Relaxed surfaces of CrSi2 (Fddd)

Miller indices refer to the conventional cell with roughly a = 7.6 Å, b = 4.4 Å, c = 8.4 Å. A slab's termination, or an adsorbate's site, needn't be the most stable one. Unless it was free, the lattice is the bulk crystal's, which may come from another functional.

A (001) slab (8 Cr and 16 Si atoms), relaxed in r2SCAN:
24
Lattice="4.3487 0 0 -2.1743 3.7925 0 0 0 29.0005" pbc="T T F"
Si 1.125 0.616 7.095
Si 1.05 3.177 7.095
Cr -1.087 1.896 7.316
Si 0.026 1.239 9.245
Si 2.149 2.553 9.245
Cr 2.174 0 9.276
Si 3.262 0.631 11.347
Si -1.088 3.161 11.347
Cr 1.087 1.896 11.355
Si 2.174 1.268 13.449
Si 0 2.525 13.449
Cr 0 0 13.452
Cr -1.087 1.896 15.548
Si 1.087 0.629 15.551
Si 1.087 3.164 15.551
Cr 2.174 0 17.645
Si -0.001 1.265 17.654
Si 2.175 2.527 17.654
Cr 1.087 1.896 19.724
Si 3.236 0.657 19.755
Si -1.061 3.136 19.755
Cr 0 0 21.684
Si 2.137 1.28 21.906
Si 0.037 2.512 21.906

A (311) slab (10 Cr and 20 Si atoms), relaxed in r2SCAN:
30
Lattice="4.7347 0 0 -1.739 6.9253 0 0 0 23.281" pbc="T T F"
Si 1.962 1.847 7.062
Si 3.1 4.139 7.071
Cr -0.705 6.404 7.291
Si 1.654 6.847 7.518
Si 0.665 4.439 7.583
Cr -0.37 2.152 7.74
Si 2.992 5.532 9.202
Si 1.031 0.899 9.264
Cr 2 3.213 9.257
Si 3.392 1.233 9.747
Si -0.368 3.569 9.751
Cr 0.654 5.849 9.799
Si 0.988 2.304 11.37
Si 2.003 4.625 11.402
Cr -1.726 6.923 11.383
Si 2.378 0.351 11.91
Cr 3.353 2.657 11.898
Si -0.376 4.955 11.879
Si -0.026 1.421 13.534
Cr 0.973 3.731 13.481
Si 1.995 6.011 13.53
Si 2.334 1.756 14.017
Cr -0.373 6.366 14.024
Si 3.369 4.048 14.079
Cr 3.736 0.502 15.541
Si 0.962 5.14 15.697
Si -0.027 2.733 15.763
Cr 2.332 3.176 15.99
Si 1.404 0.807 16.219
Si 3.262 5.441 16.21

A (111) slab (10 Cr and 20 Si atoms), relaxed in r2SCAN with the first 14 atoms held:
30
Lattice="4.3716 0 0 -1.0815 4.6095 0 0 0 30.6308" pbc="T T F"
Cr 1.081 3.066 11.727
Si 1.079 0.633 12.011
Si 3.265 2.552 12.872
Si 3.247 0.116 13.164
Si 1.061 2.035 14.025
Cr -0.023 4.212 14.309
Cr 3.244 1.522 15.169
Si 2.161 3.699 15.453
Si 1.056 1.008 16.314
Si -0.043 3.182 16.606
Si 3.224 0.491 17.467
Cr 2.14 2.669 17.751
Cr -0.046 4.587 18.612
Si -0.048 2.155 18.896
Si 2.074 0.537 7.09
Cr 1.194 2.789 7.555
Cr 4.364 0.023 8.341
Si 3.319 2.198 8.398
Si 1.077 4.171 9.447
Si 1.111 1.729 9.696
Si 3.275 3.573 10.54
Cr 3.279 1.157 10.889
Si 2.132 4.028 19.766
Si 2.133 1.584 20.066
Si -0.03 3.565 20.979
Cr -0.09 1.098 21.131
Cr 2.094 3.014 22.016
Si 2.125 0.657 22.54
Si 0.014 2.359 23.236
Si 4.346 0.013 23.513

A (011) slab (12 Cr and 24 Si atoms), relaxed in r2SCAN:
36
Lattice="4.7347 0 0 0 7.585 0 0 0 23.9375" pbc="T T F"
Si 2.392 0.722 6.964
Si 0.123 2.394 7.027
Si 2.49 3.295 7.027
Si 0.024 4.967 6.964
Cr 2.434 5.73 7.259
Cr 0.067 7.544 7.259
Si 3.739 1.262 8.987
Si 1.372 4.427 8.987
Cr 1.388 1.916 9.097
Cr 3.756 3.773 9.097
Si 3.817 6.323 9.07
Si 1.45 6.951 9.07
Cr 2.745 0.002 11.015
Si 0.372 0.647 10.985
Si 2.75 2.524 10.998
Si 0.383 3.165 10.998
Si 2.74 5.042 10.985
Cr 0.378 5.687 11.015
Cr 4.099 1.894 12.922
Cr 1.731 3.795 12.922
Si 1.727 6.317 12.939
Si 4.094 6.957 12.939
Si 1.737 1.25 12.953
Si 4.104 4.439 12.953
Cr 3.088 5.709 14.84
Cr 0.721 7.565 14.84
Si 0.659 2.53 14.867
Si 3.027 3.158 14.867
Si 3.104 0.634 14.951
Si 0.737 5.054 14.951
Cr 2.042 1.937 16.678
Cr 4.409 3.751 16.678
Si 4.354 6.186 16.91
Si 1.987 7.087 16.91
Si 4.452 1.174 16.973
Si 2.085 4.515 16.973
